Relaxed point defects in Cu2HgSiSe4 (Pmn21)

Each is one defect in a periodic cell, named by the atoms that it adds and removes. Nearby atoms may have rearranged, and its site needn't be the most stable one. Unless it was free, the lattice is the bulk crystal's, which may come from another functional.

One Cu vacancy (Cu15Hg8Se32Si8), relaxed in r2SCAN:
63
Lattice="8.035 6.8095 -6.5886 8.035 -6.8095 -6.5886 -8.035 -6.8095 -6.5886" pbc="T T T"
Se 6.211 -5.727 -17.388
Cu 6.04 -7.991 -16.507
Si 8.049 -4.638 -16.5
Se 8.04 -4.819 -14.197
Se 2.206 -7.89 -14.069
Se 5.859 -7.87 -14.099
Se 5.842 -1.058 -14.078
Se 10.249 -1.078 -14.091
Se 13.899 -1.072 -14.06
Se 2.254 -0.998 -14.067
Se 4.023 -4.439 -13.806
Si 4.004 -2.193 -13.253
Hg 0.035 -9.337 -13.189
Si 4.048 -9.011 -13.237
Cu 2.014 -5.633 -13.195
Cu 6.02 -5.628 -13.187
Hg 8.031 -2.354 -13.159
Hg 0.125 -2.32 -13.209
Si 12.073 -2.2 -13.228
Se 4.048 -8.781 -10.929
Se 4.005 -1.978 -10.938
Se 12.051 -2.001 -10.926
Se 1.751 1.081 -10.879
Se -1.85 -5.719 -10.78
Se 1.812 -5.741 -10.79
Se 6.202 -5.745 -10.793
Se 6.191 1.092 -10.788
Se 9.844 1.066 -10.789
Se 0.003 -9.205 -10.515
Se 0.008 -2.386 -10.52
Se 8.026 -2.384 -10.496
Cu -1.984 -7.983 -9.893
Cu 2.009 -8.007 -9.91
Cu 6.058 -7.994 -9.872
Si -0.013 -4.619 -9.938
Si 8.013 -4.625 -9.906
Hg 4.017 -4.424 -9.878
Cu 6.02 -1.169 -9.896
Cu 10.037 -1.19 -9.881
Cu 1.989 -1.115 -9.914
Si 8.019 2.187 -9.928
Hg 3.88 2.342 -9.932
Hg 12.051 2.373 -9.885
Hg -4.065 -4.436 -9.757
Se 8.154 -4.931 -7.656
Se -0.008 -4.845 -7.634
Se 8.027 1.994 -7.625
Se 2.213 -1.067 -7.505
Se 5.877 -1.095 -7.483
Se 4.033 -4.427 -7.208
Se 4.028 2.381 -7.244
Se -4.109 -4.419 -7.139
Cu -2.073 -5.571 -6.616
Cu 2.025 -5.631 -6.605
Cu 6.088 -5.58 -6.637
Hg 0.008 -2.379 -6.592
Si 4.036 -2.185 -6.641
Cu 2.035 1.188 -6.6
Cu 6.013 1.17 -6.597
Se 4.022 -1.97 -4.339
Se 1.806 1.077 -4.211
Se 0.019 -2.384 -3.923
Cu 2.014 -1.175 -3.267
